Relaxed surfaces of Y3RhGa3 (C2/m)

Miller indices refer to the conventional cell with roughly a = 10.9 Å, b = 4.3 Å, c = 14.1 Å, beta = 109.9°. A slab's termination, or an adsorbate's site, needn't be the most stable one. Unless it was free, the lattice is the bulk crystal's, which may come from another functional.

A (20-1) slab with H added as an adsorbate (24 Ga, 1 H, 8 Rh and 24 Y atoms), relaxed in RPBE with the first 30 atoms held:
57
Lattice="8.6461 0 0 2.1615 13.4417 0 0 0 24.3623" pbc="T T F"
Y 2.162 8.329 6.633
Y 6.485 8.329 6.633
Ga 4.323 6.136 6.697
Ga 8.646 6.136 6.697
Y 2.162 12.444 6.693
Y 6.485 12.444 6.693
Y 4.323 3.179 6.936
Y 8.646 3.179 6.936
Ga 4.323 10.346 7.268
Ga 8.646 10.346 7.268
Ga 2.162 1.038 7.36
Ga 6.485 1.038 7.36
Rh 2.162 5.427 7.728
Rh 6.485 5.427 7.728
Rh 4.323 7.964 8.572
Rh 8.646 7.964 8.572
Ga 4.323 12.383 8.988
Ga 8.646 12.383 8.988
Ga 2.162 3.117 9.11
Ga 6.485 3.117 9.11
Y 2.162 10.233 9.531
Y 6.485 10.233 9.531
Ga 2.162 7.171 9.65
Ga 6.485 7.171 9.65
Y 4.323 0.963 9.75
Y 8.646 0.963 9.75
Y 4.323 5.032 10.015
Y 8.646 5.032 10.015
Y 4.323 8.149 11.847
Y 8.646 8.149 11.847
Y 4.325 12.216 12.103
Y 8.644 12.21 12.103
Y 2.162 2.914 12.325
Y 6.485 2.924 12.327
Ga 6.481 6.037 12.287
Ga 2.162 6.059 12.322
Ga 2.163 10.098 12.683
Ga 6.485 10.109 12.696
Ga 4.325 0.756 12.889
Ga 8.643 0.765 12.873
Rh 4.338 4.881 13.123
Rh 8.627 4.898 13.13
Rh 6.484 7.966 14.176
Rh 2.161 7.979 14.286
Ga 2.163 12.117 14.459
Ga 6.485 12.088 14.507
Ga 8.645 2.721 14.648
Ga 4.319 2.719 14.66
Ga 4.355 6.903 14.834
Ga 8.613 6.911 14.844
Y 4.292 9.951 14.95
Y 8.68 9.956 14.952
Y 2.162 0.658 15.197
Y 6.486 0.655 15.194
Y 2.158 4.795 15.16
Y 6.484 4.778 15.184
H 2.161 8.956 15.696

A (20-1) slab with H added as an adsorbate (24 Ga, 1 H, 8 Rh and 24 Y atoms), relaxed in RPBE with the first 30 atoms held:
57
Lattice="8.6461 0 0 2.1615 13.4417 0 0 0 24.3623" pbc="T T F"
Y 2.162 8.329 6.633
Y 6.485 8.329 6.633
Ga 4.323 6.136 6.697
Ga 8.646 6.136 6.697
Y 2.162 12.444 6.693
Y 6.485 12.444 6.693
Y 4.323 3.179 6.936
Y 8.646 3.179 6.936
Ga 4.323 10.346 7.268
Ga 8.646 10.346 7.268
Ga 2.162 1.038 7.36
Ga 6.485 1.038 7.36
Rh 2.162 5.427 7.728
Rh 6.485 5.427 7.728
Rh 4.323 7.964 8.572
Rh 8.646 7.964 8.572
Ga 4.323 12.383 8.988
Ga 8.646 12.383 8.988
Ga 2.162 3.117 9.11
Ga 6.485 3.117 9.11
Y 2.162 10.233 9.531
Y 6.485 10.233 9.531
Ga 2.162 7.171 9.65
Ga 6.485 7.171 9.65
Y 4.323 0.963 9.75
Y 8.646 0.963 9.75
Y 4.323 5.032 10.015
Y 8.646 5.032 10.015
Y 4.323 8.149 11.847
Y 8.646 8.149 11.847
Y 4.317 12.216 12.107
Y 8.653 12.218 12.113
Y 2.142 2.959 12.345
Y 6.507 2.963 12.346
Ga 2.144 6.044 12.28
Ga 6.498 6.046 12.277
Ga 2.156 10.076 12.721
Ga 6.491 10.077 12.717
Ga 4.327 0.769 12.875
Ga 8.643 0.792 12.911
Rh 4.322 5.063 13.088
Rh 8.641 4.999 13.152
Rh 2.187 7.854 14.206
Rh 6.457 7.851 14.209
Ga 2.156 12.112 14.507
Ga 6.49 12.119 14.5
Ga 4.323 2.766 14.563
Ga 8.644 2.836 14.686
Ga 8.647 6.897 14.939
Y 8.643 9.909 14.912
Y 4.328 9.975 14.911
Y 2.157 0.708 15.182
Y 6.491 0.712 15.188
Ga 4.32 7.024 15.193
Y 2.307 4.826 15.284
Y 6.335 4.829 15.285
H 4.32 5.528 16.301

A (20-1) slab (24 Ga, 8 Rh and 24 Y atoms), relaxed in RPBE with the first 30 atoms held:
56
Lattice="8.6461 0 0 2.1615 13.4417 0 0 0 24.3623" pbc="T T F"
Y 2.162 8.329 6.633
Y 6.485 8.329 6.633
Ga 4.323 6.136 6.697
Ga 8.646 6.136 6.697
Y 2.162 12.444 6.693
Y 6.485 12.444 6.693
Y 4.323 3.179 6.936
Y 8.646 3.179 6.936
Ga 4.323 10.346 7.268
Ga 8.646 10.346 7.268
Ga 2.162 1.038 7.36
Ga 6.485 1.038 7.36
Rh 2.162 5.427 7.728
Rh 6.485 5.427 7.728
Rh 4.323 7.964 8.572
Rh 8.646 7.964 8.572
Ga 4.323 12.383 8.988
Ga 8.646 12.383 8.988
Ga 2.162 3.117 9.11
Ga 6.485 3.117 9.11
Y 2.162 10.233 9.531
Y 6.485 10.233 9.531
Ga 2.162 7.171 9.65
Ga 6.485 7.171 9.65
Y 4.323 0.963 9.75
Y 8.646 0.963 9.75
Y 4.323 5.032 10.015
Y 8.646 5.032 10.015
Y 4.323 8.149 11.847
Y 8.646 8.149 11.847
Y 4.323 12.216 12.104
Y 8.646 12.218 12.103
Y 2.162 2.931 12.334
Y 6.485 2.928 12.333
Ga 2.16 6.034 12.284
Ga 6.483 6.033 12.28
Ga 2.161 10.094 12.697
Ga 6.485 10.094 12.697
Ga 4.322 0.769 12.889
Ga 8.646 0.77 12.889
Rh 4.321 4.966 13.141
Rh 8.643 4.969 13.143
Rh 2.16 7.928 14.199
Rh 6.483 7.921 14.193
Ga 2.16 12.109 14.495
Ga 6.483 12.107 14.496
Ga 4.32 2.758 14.646
Ga 8.643 2.758 14.646
Y 4.322 9.947 14.922
Y 8.646 9.949 14.922
Ga 4.321 6.943 14.974
Ga 8.645 6.944 14.978
Y 2.162 0.682 15.197
Y 6.483 0.683 15.197
Y 2.158 4.82 15.195
Y 6.481 4.82 15.192

A (20-1) slab with NH2 added as an adsorbate (24 Ga, 2 H, 1 N, 8 Rh and 24 Y atoms), relaxed in RPBE with the first 30 atoms held:
59
Lattice="8.6461 0 0 2.1615 13.4417 0 0 0 24.3623" pbc="T T F"
Y 2.162 8.329 6.633
Y 6.485 8.329 6.633
Ga 4.323 6.136 6.697
Ga 8.646 6.136 6.697
Y 2.162 12.444 6.693
Y 6.485 12.444 6.693
Y 4.323 3.179 6.936
Y 8.646 3.179 6.936
Ga 4.323 10.346 7.268
Ga 8.646 10.346 7.268
Ga 2.162 1.038 7.36
Ga 6.485 1.038 7.36
Rh 2.162 5.427 7.728
Rh 6.485 5.427 7.728
Rh 4.323 7.964 8.572
Rh 8.646 7.964 8.572
Ga 4.323 12.383 8.988
Ga 8.646 12.383 8.988
Ga 2.162 3.117 9.11
Ga 6.485 3.117 9.11
Y 2.162 10.233 9.531
Y 6.485 10.233 9.531
Ga 2.162 7.171 9.65
Ga 6.485 7.171 9.65
Y 4.323 0.963 9.75
Y 8.646 0.963 9.75
Y 4.323 5.032 10.015
Y 8.646 5.032 10.015
Y 4.323 8.149 11.847
Y 8.646 8.149 11.847
Y 4.353 12.233 12.124
Y 8.614 12.225 12.123
Ga 2.182 6.009 12.209
Ga 6.462 6.013 12.213
Y 2.299 2.912 12.329
Y 6.35 2.917 12.328
Ga 2.168 10.046 12.67
Ga 8.642 0.799 12.795
Ga 6.477 10.084 12.765
Ga 4.326 0.771 13.006
Rh 4.32 5.066 13.256
Rh 8.646 5.365 13.273
Rh 2.088 7.774 14.137
Rh 6.564 7.776 14.139
Ga 8.646 2.998 14.294
Ga 2.154 12.05 14.333
Ga 6.487 12.167 14.598
Ga 4.32 2.719 14.763
Y 8.649 9.943 14.917
Y 4.315 10.014 14.925
Ga 4.326 7.068 15.01
Y 2.21 4.881 15.206
Y 6.435 4.881 15.205
Y 1.889 0.732 15.343
Y 6.753 0.737 15.344
Ga 8.649 6.991 15.334
N 8.644 0.828 16.857
H 8.645 1.669 17.45
H 8.644 0.028 17.505
